Relaxed structures: Pmmn Cu3Sn(001) on P-6m2 WC(10-10)

2 cells of Cu3Sn(001) on 6 of WC(10-10), with [010] along [0001]; the film is strained by +3.8% and +1.8% in the plane and −3.3% along its normal. The learned potential PET-MAD placed the film on the substrate, for up to three pairs of terminations. DFT then relaxed up to 6 Å on each side of the interface, with the rest of the substrate held and the rest of the film rigid, and the same atoms of each slab alone.

The interface (30 C, 36 Cu, 12 Sn and 30 W atoms), relaxed in r2SCAN+rVV10:
108
Lattice="5.6658 0 0 0 8.7147 0 0 0 38.4" pbc="T T F"
W 2.83 0 6.815
W 5.663 0 6.815
W 2.83 2.904 6.815
W 5.663 2.904 6.815
W 2.83 5.809 6.815
W 5.663 5.809 6.815
C 1.413 1.452 7.541
C 4.246 1.452 7.541
C 1.413 4.357 7.541
C 4.246 4.357 7.541
C 1.413 7.262 7.541
C 4.246 7.262 7.541
W 2.831 1.452 9.245
W 5.664 1.452 9.245
W 2.831 4.357 9.245
W 5.664 4.357 9.245
W 2.831 7.262 9.245
W 5.664 7.262 9.245
C 1.411 0 10.102
C 4.244 0 10.102
C 1.411 2.905 10.102
C 4.244 2.905 10.102
C 1.411 5.81 10.102
C 4.244 5.81 10.102
W 0 0 11.776
W 2.833 0 11.776
W 0 2.905 11.776
W 2.833 2.905 11.776
W 0 5.81 11.776
W 2.833 5.81 11.776
C 1.416 1.452 12.614
C 4.249 1.452 12.614
C 1.416 4.357 12.614
C 4.249 4.357 12.614
C 1.416 7.262 12.614
C 4.249 7.262 12.614
W 0.001 1.453 14.289
W 2.833 1.453 14.289
W 0.001 4.357 14.291
W 2.833 4.357 14.291
W 0.001 7.262 14.289
W 2.833 7.262 14.289
C 1.417 0 15.117
C 4.25 0 15.121
C 1.417 2.909 15.123
C 4.25 2.911 15.127
C 1.417 5.806 15.123
C 4.25 5.805 15.127
W 2.844 0 16.795
W 5.656 0 16.795
W 2.844 2.903 16.804
W 5.656 2.902 16.804
W 2.844 5.813 16.804
W 5.656 5.813 16.804
C 1.417 1.447 17.454
C 4.25 1.453 17.492
C 1.417 7.269 17.454
C 4.25 7.262 17.491
C 1.417 4.358 17.557
C 4.25 4.358 17.597
Cu 2.883 4.359 19.26
Cu 5.622 4.359 19.259
Cu 4.253 2.077 19.363
Cu 4.253 6.643 19.364
Sn 1.42 2.03 19.54
Sn 1.42 6.689 19.541
Cu 3.002 0.004 20.261
Cu 5.505 0.004 20.262
Cu 1.421 4.363 21.486
Cu 2.953 2.196 21.603
Cu 5.554 2.196 21.603
Cu 2.954 6.532 21.605
Cu 5.554 6.532 21.605
Sn 4.254 4.363 22.238
Cu 1.421 0.007 22.351
Sn 4.254 0.007 22.559
Sn 1.421 2.262 23.858
Sn 1.421 6.467 23.859
Cu 4.254 2.268 24.079
Cu 4.254 6.461 24.079
Cu 0.004 0.008 24.747
Cu 2.837 0.006 24.747
Cu 0.004 4.365 24.747
Cu 2.837 4.364 24.747
Cu 0.006 2.184 26.237
Cu 2.837 2.186 26.237
Cu 0.006 6.542 26.237
Cu 2.837 6.544 26.237
Cu 1.42 0.006 26.907
Cu 1.42 4.364 26.907
Sn 4.253 0.007 27.015
Sn 4.253 4.365 27.015
Sn 1.419 2.184 28.58
Sn 1.419 6.542 28.58
Cu 4.251 2.184 28.701
Cu 4.251 6.541 28.701
Cu 2.907 0.005 29.294
Cu 5.597 0.006 29.295
Cu 2.907 4.362 29.294
Cu 5.597 4.363 29.295
Cu 2.841 2.184 30.847
Cu 5.66 2.185 30.849
Cu 2.841 6.541 30.847
Cu 5.66 6.542 30.849
Cu 1.42 0.004 31.255
Cu 1.42 4.361 31.255
Sn 4.248 0.009 31.682
Sn 4.248 4.366 31.682

The strained slab of Pmmn Cu3Sn(001) alone (36 Cu and 12 Sn atoms), relaxed in r2SCAN+rVV10:
48
Lattice="5.6658 0 0 0 8.7147 0 0 0 25.6" pbc="T T F"
Sn 1.424 2.188 6.626
Sn 1.424 6.544 6.626
Cu 4.257 2.187 7.115
Cu 4.257 6.545 7.115
Cu 0.076 0.008 7.472
Cu 2.772 0.008 7.472
Cu 0.073 4.366 7.471
Cu 2.775 4.366 7.47
Cu 0.109 2.187 9.024
Cu 2.739 2.187 9.023
Cu 0.109 6.545 9.024
Cu 2.739 6.544 9.023
Sn 4.257 0.008 9.647
Sn 4.257 4.365 9.647
Cu 1.424 0.008 9.681
Cu 1.424 4.365 9.678
Sn 1.426 2.188 11.335
Sn 1.426 6.544 11.335
Cu 4.259 2.187 11.36
Cu 4.258 6.544 11.36
Cu 0.008 0.009 12.036
Cu 2.842 0.008 12.036
Cu 0.008 4.367 12.036
Cu 2.842 4.365 12.036
Cu 0.011 2.185 13.525
Cu 2.842 2.188 13.525
Cu 0.011 6.543 13.525
Cu 2.842 6.545 13.525
Cu 1.425 0.007 14.195
Cu 1.425 4.365 14.195
Sn 4.258 0.009 14.303
Sn 4.258 4.366 14.303
Sn 1.424 2.186 15.868
Sn 1.424 6.543 15.868
Cu 4.256 2.185 15.989
Cu 4.256 6.542 15.989
Cu 2.912 0.006 16.582
Cu 5.602 0.007 16.584
Cu 2.912 4.364 16.582
Cu 5.602 4.365 16.584
Cu 2.846 2.185 18.135
Cu 5.665 2.186 18.137
Cu 2.846 6.542 18.135
Cu 5.665 6.544 18.137
Cu 1.425 0.005 18.543
Cu 1.425 4.362 18.543
Sn 4.253 0.01 18.97
Sn 4.253 4.367 18.97
